Relaxed structures from a DFT study of ZnEt2 adsorbed on fluorinated bixbyite In2O3(111), with 3.4 bridging F per nm²

They can include metastable forms and reference structures, such as a clean host or a free molecule. Learned potentials proposed many of the starting structures, and made any amorphous part.

A slab (C4F12H10In48O66Zn), relaxed in r2SCAN+rVV10 with the first 43 atoms held:
141
Lattice="14.3236 0 0 -7.1618 12.4046 0 0 0 33" pbc="T T F"
F 4.151 0.143 5.001
F 12.12 3.526 5
F 5.206 8.733 5
F -0.077 6.39 5.285
F 1.662 9.144 5.285
F -1.592 9.274 5.285
O 3.451 6.006 5.653
O -3.689 6.41 5.653
O 0.231 12.391 5.653
O 8.844 3.03 5.839
O 5.36 3.228 5.839
O 7.274 6.145 5.839
O 10.521 0.148 5.889
O 2.026 3.216 5.889
O 8.93 9.039 5.889
In -1.907 5.341 6.19
In 3.485 8.084 6.189
In -1.586 11.382 6.19
In 3.672 1.929 6.34
In 7.034 1.99 6.258
In 10.812 2.217 6.339
In 9.079 5.097 6.258
In 5.365 5.315 6.258
In 6.994 8.256 6.339
In -0.003 8.269 6.433
In 1.715 5.209 6.535
In -3.512 8.311 6.535
In 1.789 11.287 6.535
In 0.351 2.24 6.654
In -5.401 10.977 6.654
In 5.042 11.591 6.654
O 1.878 0.639 6.799
O 12.827 1.309 6.797
O 6.772 10.455 6.797
O -0.246 4.362 7.107
O 3.502 10.012 7.106
O -3.265 10.432 7.107
O 5.278 0.785 7.202
O 11.001 4.179 7.202
O 5.2 7.438 7.201
O -1.668 7.31 7.318
O 1.661 7.307 7.317
O -0.001 10.191 7.318
O 7.308 2.262 8.32
O 5.474 4.966 8.337
O 8.736 5.248 8.344
O 10.546 1.837 8.52
O 3.486 2.359 8.528
O 7.463 8.216 8.569
O 1.943 4.882 8.703
O -3.914 8.278 8.735
O 1.964 11.638 8.703
O 0.291 2.019 8.82
O -5.562 11.135 8.83
O 5.254 11.648 8.827
In 2.063 0.874 9.136
In 12.534 1.352 9.127
In 6.875 10.19 9.14
In 5.417 1.304 9.205
In 10.489 4.042 9.198
In 5.587 7.074 9.21
In 0.003 4.137 9.296
In -3.571 10.335 9.323
In 3.562 10.335 9.305
In 8.748 1.197 9.443
In 7.181 4.152 9.365
In 3.837 4.231 9.459
In 1.788 6.923 9.467
In -2.073 7.395 9.496
In 0.256 10.482 9.474
In 8.916 7 9.573
O -0.311 6.248 9.779
O 1.886 9.026 9.788
O -1.608 9.516 9.828
O -1.928 3.39 9.912
O 5.173 9.047 9.921
O -3.267 12.388 9.913
O 6.876 0.052 10.096
O 3.781 6.432 10.12
O 10.823 5.907 10.162
O 5.614 3.062 10.377
O 8.888 3.303 10.359
O 7.046 6.07 10.405
O 12.628 0.944 11.264
O 1.649 1.001 11.261
O 7.137 10.504 11.285
O 9.112 0.827 11.45
O 0.286 3.918 11.462
O 3.351 4.091 11.463
O -3.904 10.228 11.495
O 3.605 10.658 11.512
O 9.135 7.479 11.671
O 1.496 6.958 11.774
O 0.362 10.219 11.814
O -1.909 7.584 11.868
In -0.329 6.003 11.955
In 2.081 9.087 11.977
In -1.77 9.685 12.046
In -0.018 0.033 12.131
In -1.68 3.001 12.069
In 5.32 9.402 12.084
In -3.689 12.364 12.083
In 7.308 0.008 12.293
In 3.503 6.058 12.313
In 10.659 6.125 12.345
In 10.823 0.17 12.447
In 1.903 2.935 12.414
In 8.933 2.885 12.433
In 8.668 9.392 12.422
In 5.233 3.164 12.456
In 7.269 6.278 12.494
O -1.941 4.958 12.74
O -1.796 11.682 12.692
O 8.891 4.953 12.833
O 3.756 8.133 12.764
O 7.026 2.09 12.874
O 5.455 5.238 12.89
O 3.648 1.857 13.005
O 10.885 2.24 12.995
O 6.873 8.308 12.956
F 0.008 1.915 13.297
F 5.481 11.526 13.312
F -5.594 11.558 13.285
F 2.133 4.779 13.612
F 1.937 11.911 13.639
H 0.416 8.044 13.805
F -4.433 9.173 14.092
Zn -2.792 8.037 14.304
H -1.046 10.168 14.354
H 10.639 5.33 14.593
C -1.213 9.162 14.748
C 0.096 8.372 14.802
H 8.551 6.894 14.916
C -3.654 6.348 14.984
H 0.919 8.957 15.227
H 0.008 7.459 15.396
C 9.338 6.699 15.649
H -2.853 6.258 15.737
H -1.556 9.385 15.771
H 8.992 5.886 16.293
H 9.406 7.606 16.252

A slab (C4F12H10In48O66Zn), relaxed in r2SCAN+rVV10 with the first 43 atoms held:
141
Lattice="14.3236 0 0 -7.1618 12.4046 0 0 0 33" pbc="T T F"
F 4.151 0.143 5.001
F 12.12 3.526 5
F 5.206 8.733 5
F -0.077 6.39 5.285
F 1.662 9.144 5.285
F -1.592 9.274 5.285
O 3.451 6.006 5.653
O -3.689 6.41 5.653
O 0.231 12.391 5.653
O 8.844 3.03 5.839
O 5.36 3.228 5.839
O 7.274 6.145 5.839
O 10.521 0.148 5.889
O 2.026 3.216 5.889
O 8.93 9.039 5.889
In -1.907 5.341 6.19
In 3.485 8.084 6.189
In -1.586 11.382 6.19
In 3.672 1.929 6.34
In 7.034 1.99 6.258
In 10.812 2.217 6.339
In 9.079 5.097 6.258
In 5.365 5.315 6.258
In 6.994 8.256 6.339
In -0.003 8.269 6.433
In 1.715 5.209 6.535
In -3.512 8.311 6.535
In 1.789 11.287 6.535
In 0.351 2.24 6.654
In -5.401 10.977 6.654
In 5.042 11.591 6.654
O 1.878 0.639 6.799
O 12.827 1.309 6.797
O 6.772 10.455 6.797
O -0.246 4.362 7.107
O 3.502 10.012 7.106
O -3.265 10.432 7.107
O 5.278 0.785 7.202
O 11.001 4.179 7.202
O 5.2 7.438 7.201
O -1.668 7.31 7.318
O 1.661 7.307 7.317
O -0.001 10.191 7.318
O 7.307 2.264 8.32
O 5.47 4.968 8.338
O 8.733 5.247 8.343
O 10.546 1.836 8.521
O 3.486 2.359 8.528
O 7.463 8.216 8.568
O 1.943 4.882 8.704
O -3.914 8.278 8.735
O 1.964 11.637 8.703
O 0.291 2.019 8.819
O -5.561 11.135 8.83
O 5.256 11.649 8.826
In 2.064 0.873 9.135
In 12.535 1.352 9.126
In 6.877 10.19 9.139
In 5.417 1.305 9.205
In 10.488 4.039 9.196
In 5.583 7.074 9.21
In 0.004 4.136 9.297
In -3.568 10.335 9.325
In 3.564 10.336 9.303
In 8.746 1.197 9.442
In 7.179 4.153 9.365
In 3.835 4.23 9.461
In 1.786 6.923 9.467
In -2.073 7.396 9.497
In 0.256 10.483 9.475
In 8.914 7 9.57
O -0.306 6.25 9.781
O 1.889 9.023 9.784
O -1.606 9.515 9.833
O -1.927 3.39 9.911
O 5.174 9.048 9.921
O -3.266 12.388 9.912
O 6.876 0.055 10.095
O 3.774 6.435 10.125
O 10.822 5.904 10.156
O 5.613 3.063 10.378
O 8.887 3.304 10.36
O 7.042 6.071 10.405
O 12.63 0.943 11.264
O 1.651 1.002 11.26
O 7.14 10.503 11.284
O 9.112 0.828 11.449
O 0.288 3.919 11.463
O 3.349 4.093 11.464
O -3.902 10.228 11.494
O 3.609 10.66 11.508
O 9.133 7.476 11.668
O 1.485 6.97 11.807
O 0.372 10.225 11.803
O -1.916 7.577 11.862
In -0.334 6.003 11.956
In 2.088 9.087 11.968
In -0.016 0.033 12.13
In -1.679 2.998 12.068
In 5.324 9.405 12.083
In -1.766 9.684 12.058
In -3.686 12.363 12.08
In 7.308 0.011 12.293
In 3.499 6.058 12.319
In 10.653 6.114 12.336
In 10.823 0.169 12.446
In 1.904 2.933 12.415
In 8.934 2.883 12.434
In 8.671 9.391 12.422
In 5.233 3.165 12.457
In 7.267 6.279 12.494
O -1.945 4.952 12.737
O -1.793 11.682 12.691
O 8.888 4.951 12.834
O 3.762 8.135 12.76
O 7.026 2.091 12.875
O 5.454 5.239 12.891
O 3.65 1.854 13.004
O 10.885 2.238 12.994
O 6.876 8.309 12.958
F 0.009 1.915 13.296
F 5.483 11.524 13.31
F -5.591 11.56 13.284
F 2.141 4.771 13.617
F 1.936 11.912 13.638
F -4.423 9.181 14.087
H -0.471 9.672 14.082
Zn -2.771 8.037 14.245
H 10.664 5.343 14.596
C -1.234 9.219 14.727
H 8.563 6.907 14.894
C -3.64 6.369 14.969
H -0.66 8.438 15.249
H -2.277 11.07 15.186
C 9.35 6.72 15.628
H -2.839 6.3 15.724
C -1.746 10.277 15.712
H 9.415 7.631 16.224
H 9.007 5.91 16.278
H -0.922 10.735 16.266
H -2.436 9.851 16.444

A slab (C4F12H10In48O66Zn), relaxed in r2SCAN+rVV10 with the first 43 atoms held:
141
Lattice="14.3236 0 0 -7.1618 12.4046 0 0 0 33" pbc="T T F"
F 4.151 0.143 5.001
F 12.12 3.526 5
F 5.206 8.733 5
F -0.077 6.39 5.285
F 1.662 9.144 5.285
F -1.592 9.274 5.285
O 3.451 6.006 5.653
O -3.689 6.41 5.653
O 0.231 12.391 5.653
O 8.844 3.03 5.839
O 5.36 3.228 5.839
O 7.274 6.145 5.839
O 10.521 0.148 5.889
O 2.026 3.216 5.889
O 8.93 9.039 5.889
In -1.907 5.341 6.19
In 3.485 8.084 6.189
In -1.586 11.382 6.19
In 3.672 1.929 6.34
In 7.034 1.99 6.258
In 10.812 2.217 6.339
In 9.079 5.097 6.258
In 5.365 5.315 6.258
In 6.994 8.256 6.339
In -0.003 8.269 6.433
In 1.715 5.209 6.535
In -3.512 8.311 6.535
In 1.789 11.287 6.535
In 0.351 2.24 6.654
In -5.401 10.977 6.654
In 5.042 11.591 6.654
O 1.878 0.639 6.799
O 12.827 1.309 6.797
O 6.772 10.455 6.797
O -0.246 4.362 7.107
O 3.502 10.012 7.106
O -3.265 10.432 7.107
O 5.278 0.785 7.202
O 11.001 4.179 7.202
O 5.2 7.438 7.201
O -1.668 7.31 7.318
O 1.661 7.307 7.317
O -0.001 10.191 7.318
O 7.288 2.262 8.334
O 5.424 4.935 8.332
O 8.701 5.199 8.319
O 10.546 1.846 8.535
O 7.452 8.217 8.521
O 3.469 2.35 8.557
O 1.928 4.879 8.736
O -3.906 8.286 8.698
O 1.968 11.647 8.704
O 0.302 2.03 8.837
O -5.556 11.119 8.822
O 5.257 11.654 8.833
In 2.062 0.839 9.104
In 12.542 1.349 9.139
In 6.878 10.184 9.13
In 5.406 1.299 9.207
In 10.479 4.046 9.201
In 5.576 7.069 9.194
In -0.01 4.157 9.321
In -3.567 10.315 9.302
In 3.561 10.331 9.327
In 7.136 4.143 9.371
In 8.902 6.978 9.437
In 8.743 1.208 9.45
In 3.803 4.223 9.525
In 1.777 6.933 9.513
In -2.052 7.384 9.476
In 0.283 10.486 9.48
O -0.299 6.236 9.847
O 1.907 9.024 9.828
O -1.597 9.52 9.781
O -1.926 3.387 9.903
O 5.19 9.05 9.906
O -3.259 12.356 9.913
O 6.865 0.068 10.108
O 10.824 5.934 10.085
O 3.789 6.395 10.112
O 5.537 3.064 10.398
O 8.866 3.337 10.378
O 6.998 6.044 10.371
O 1.65 0.881 11.232
O 12.663 0.961 11.299
O 7.186 10.472 11.276
O 9.114 0.864 11.45
O 9.03 7.48 11.439
O -3.873 10.186 11.506
O 3.624 10.688 11.523
O 0.245 3.899 11.575
O 3.264 4.137 11.613
O 1.534 6.961 11.811
O -1.892 7.622 11.823
O 0.372 10.265 11.759
In -1.734 9.677 11.968
In -1.753 3.041 12.056
In -0.381 6.037 12.082
In 2.103 9.121 12.095
In 5.412 9.434 12.07
In -3.652 12.291 12.075
In 7.148 12.369 12.168
In 7.318 0.019 12.296
In 1.87 2.752 12.266
In 3.709 6.136 12.286
In 10.624 6.337 12.285
In 10.824 0.189 12.431
In 8.766 9.283 12.448
In 8.952 2.953 12.457
In 5.239 3.147 12.487
In 7.326 6.295 12.45
O -2.127 5.001 12.623
O 3.904 8.174 12.665
O -1.779 11.611 12.758
O 7.043 2.105 12.879
O 8.968 5.04 12.875
O 5.565 5.197 12.855
O 3.647 1.801 12.954
O 10.879 2.235 13.021
O 6.958 8.312 13.012
F -5.536 11.4 13.312
F 5.515 11.493 13.33
F 0.166 1.793 13.351
F -4.148 8.107 13.645
F 1.933 11.996 13.654
Zn 1.237 7.155 14.025
F 2.702 5.793 14.102
H 2.237 9.868 14.31
H -0.354 4.918 14.437
H -0.254 10.2 14.362
C 1.581 9.051 14.641
C -0.258 5.966 14.733
H -1.27 6.375 14.743
C 0.283 9.679 15.158
H 2.187 8.649 15.469
H -0.404 8.938 15.574
H 0.475 10.425 15.934
H 1.321 5.542 16.207
C 0.324 5.982 16.168
H 0.385 6.99 16.586
H -0.321 5.401 16.834

A slab (C4F12H10In48O66Zn), relaxed in r2SCAN+rVV10 with the first 43 atoms held:
141
Lattice="14.3236 0 0 -7.1618 12.4046 0 0 0 33" pbc="T T F"
F 4.151 0.143 5.001
F 12.12 3.526 5
F 5.206 8.733 5
F -0.077 6.39 5.285
F 1.662 9.144 5.285
F -1.592 9.274 5.285
O 3.451 6.006 5.653
O -3.689 6.41 5.653
O 0.231 12.391 5.653
O 8.844 3.03 5.839
O 5.36 3.228 5.839
O 7.274 6.145 5.839
O 10.521 0.148 5.889
O 2.026 3.216 5.889
O 8.93 9.039 5.889
In -1.907 5.341 6.19
In 3.485 8.084 6.189
In -1.586 11.382 6.19
In 3.672 1.929 6.34
In 7.034 1.99 6.258
In 10.812 2.217 6.339
In 9.079 5.097 6.258
In 5.365 5.315 6.258
In 6.994 8.256 6.339
In -0.003 8.269 6.433
In 1.715 5.209 6.535
In -3.512 8.311 6.535
In 1.789 11.287 6.535
In 0.351 2.24 6.654
In -5.401 10.977 6.654
In 5.042 11.591 6.654
O 1.878 0.639 6.799
O 12.827 1.309 6.797
O 6.772 10.455 6.797
O -0.246 4.362 7.107
O 3.502 10.012 7.106
O -3.265 10.432 7.107
O 5.278 0.785 7.202
O 11.001 4.179 7.202
O 5.2 7.438 7.201
O -1.668 7.31 7.318
O 1.661 7.307 7.317
O -0.001 10.191 7.318
O 7.311 2.26 8.326
O 5.462 4.967 8.34
O 8.712 5.228 8.332
O 10.541 1.832 8.529
O 3.484 2.356 8.529
O 7.455 8.218 8.557
O 1.941 4.876 8.704
O -3.914 8.288 8.725
O 1.96 11.637 8.709
O 0.289 2.021 8.825
O -5.557 11.136 8.832
O 5.254 11.649 8.829
In 2.062 0.872 9.138
In 12.535 1.35 9.139
In 6.88 10.191 9.145
In 5.417 1.305 9.204
In 10.475 4.01 9.185
In 5.578 7.073 9.212
In -0.001 4.134 9.3
In -3.561 10.335 9.335
In 3.563 10.333 9.307
In 7.169 4.149 9.371
In 8.74 1.193 9.46
In 3.829 4.228 9.463
In 1.785 6.922 9.468
In 8.906 6.998 9.524
In -2.061 7.402 9.473
In 0.253 10.485 9.487
O -0.293 6.239 9.769
O 1.889 9.021 9.79
O -1.602 9.524 9.845
O -1.933 3.388 9.929
O 5.177 9.046 9.923
O -3.264 12.392 9.915
O 6.87 0.059 10.115
O 10.816 5.891 10.065
O 3.77 6.435 10.128
O 5.605 3.061 10.381
O 8.879 3.319 10.386
O 7.045 6.069 10.402
O 12.635 0.944 11.275
O 1.651 0.999 11.271
O 7.153 10.491 11.287
O 9.112 0.836 11.463
O 0.265 3.927 11.489
O 3.339 4.098 11.465
O -3.885 10.238 11.507
O 3.614 10.658 11.512
O 9.141 7.475 11.618
O -1.954 7.518 11.736
O 1.474 6.974 11.821
O 0.371 10.229 11.81
In -0.35 6.007 11.95
In 2.09 9.09 11.977
In 14.311 0.02 12.136
In -1.686 3.01 12.092
In 5.342 9.4 12.087
In -1.756 9.614 12.098
In -3.677 12.373 12.075
In 10.679 6.132 12.193
In 7.307 0.012 12.307
In 3.501 6.06 12.322
In 10.829 0.168 12.445
In 1.9 2.938 12.428
In 8.71 9.372 12.444
In 8.95 2.908 12.461
In 5.236 3.172 12.463
In 7.294 6.282 12.491
O -1.8 11.674 12.745
O -1.984 4.983 12.775
O 3.771 8.134 12.757
O 7.039 2.11 12.882
O 8.964 5.004 12.879
O 5.473 5.244 12.878
O 3.653 1.862 12.999
O 10.891 2.236 13.005
O 6.904 8.305 12.962
F 0.015 1.909 13.303
F -5.599 11.52 13.295
F 5.487 11.513 13.311
F 2.16 4.769 13.629
F 1.948 11.927 13.648
H -0.747 8.191 13.735
F -4.282 9.016 14.012
C -1.181 8.91 14.442
Zn -2.702 10.318 14.645
H 0.547 10.251 14.584
H 5.279 0.868 15.08
H -1.779 8.248 15.085
C -0.037 9.578 15.216
H -4.201 12.23 15.28
H 0.649 8.835 15.635
C -3.324 11.785 15.759
C 4.901 0.45 16.016
H -0.401 10.181 16.051
H 5.759 0.054 16.564
H 4.5 1.283 16.603
H -3.69 11.36 16.7

A slab (C4F12H10In48O66Zn), relaxed in r2SCAN+rVV10 with the first 43 atoms held:
141
Lattice="14.3236 0 0 -7.1618 12.4046 0 0 0 33" pbc="T T F"
F 4.151 0.143 5.001
F 12.12 3.526 5
F 5.206 8.733 5
F -0.077 6.39 5.285
F 1.662 9.144 5.285
F -1.592 9.274 5.285
O 3.451 6.006 5.653
O -3.689 6.41 5.653
O 0.231 12.391 5.653
O 8.844 3.03 5.839
O 5.36 3.228 5.839
O 7.274 6.145 5.839
O 10.521 0.148 5.889
O 2.026 3.216 5.889
O 8.93 9.039 5.889
In -1.907 5.341 6.19
In 3.485 8.084 6.189
In -1.586 11.382 6.19
In 3.672 1.929 6.34
In 7.034 1.99 6.258
In 10.812 2.217 6.339
In 9.079 5.097 6.258
In 5.365 5.315 6.258
In 6.994 8.256 6.339
In -0.003 8.269 6.433
In 1.715 5.209 6.535
In -3.512 8.311 6.535
In 1.789 11.287 6.535
In 0.351 2.24 6.654
In -5.401 10.977 6.654
In 5.042 11.591 6.654
O 1.878 0.639 6.799
O 12.827 1.309 6.797
O 6.772 10.455 6.797
O -0.246 4.362 7.107
O 3.502 10.012 7.106
O -3.265 10.432 7.107
O 5.278 0.785 7.202
O 11.001 4.179 7.202
O 5.2 7.438 7.201
O -1.668 7.31 7.318
O 1.661 7.307 7.317
O -0.001 10.191 7.318
O 7.317 2.25 8.344
O 5.466 4.961 8.348
O 8.75 5.231 8.36
O 10.546 1.864 8.557
O 3.487 2.333 8.557
O 7.447 8.219 8.562
O 1.934 4.881 8.727
O -3.907 8.269 8.741
O 1.96 11.645 8.711
O 5.239 11.654 8.829
O 0.286 2.033 8.855
O -5.554 11.126 8.851
In 12.535 1.351 9.125
In 6.852 10.199 9.1
In 2.057 0.862 9.155
In 5.418 1.284 9.213
In 10.488 4.042 9.204
In 5.567 7.074 9.206
In -0.001 4.15 9.303
In -3.568 10.328 9.314
In 3.558 10.334 9.301
In 7.167 4.14 9.369
In -2.045 7.381 9.43
In 8.751 1.191 9.464
In 3.831 4.214 9.47
In 1.812 6.934 9.459
In 8.893 7.003 9.51
In 0.262 10.482 9.465
O -0.294 6.261 9.839
O 1.879 9.029 9.811
O 5.166 9.045 9.932
O -1.605 9.479 9.85
O -1.93 3.417 9.969
O -3.26 12.356 9.962
O 6.869 0.033 10.148
O 3.78 6.423 10.144
O 10.885 5.915 10.207
O 5.612 3.047 10.399
O 8.886 3.369 10.424
O 7.038 6.064 10.405
O 7.099 10.53 11.245
O 12.62 0.933 11.28
O 1.66 0.985 11.318
O 9.118 0.851 11.48
O 3.334 4.088 11.48
O 3.599 10.674 11.522
O 0.212 3.968 11.581
O 9.071 7.509 11.595
O -3.888 10.18 11.586
O 1.539 6.979 11.852
O 0.375 10.21 11.874
In -0.278 6.055 11.996
O -1.85 7.564 12.047
In 2.111 9.092 11.997
In -1.732 9.673 12.014
In -1.677 2.962 12.067
In 5.31 9.428 12.089
In -3.646 12.362 12.119
In 14.305 0.023 12.155
In 3.523 6.061 12.334
In -3.647 6.339 12.289
In 8.602 9.423 12.291
In 0.152 12.398 12.345
In 1.91 2.931 12.45
In 10.83 0.174 12.468
In 8.934 2.868 12.453
In 5.238 3.158 12.474
In 7.217 6.334 12.465
O 3.799 8.138 12.787
O -1.788 11.612 12.792
O 7.035 2.091 12.925
O 5.472 5.237 12.915
O 3.662 1.849 13.043
O 10.905 2.284 13.039
O 8.934 5.015 12.995
O 6.905 8.362 13.001
O -1.978 4.979 13.065
F 0.004 1.876 13.339
F -5.632 11.405 13.344
F 5.49 11.529 13.341
F 2.189 4.75 13.67
F 1.962 11.961 13.687
F 10.17 7.005 14.266
C -1.982 4.944 14.53
H -0.413 3.481 14.844
H 11.549 4.246 14.825
H 0.165 5.151 14.79
Zn 9.21 5.363 14.893
H -2.243 5.944 14.881
C -0.661 4.509 15.109
H 7.972 2.669 15.623
H 9.717 2.507 15.784
H -0.719 4.567 16.199
C 8.821 2.905 16.271
C 8.931 4.41 16.544
H 8.025 4.784 17.027
H 8.684 2.337 17.196
H 9.759 4.629 17.224
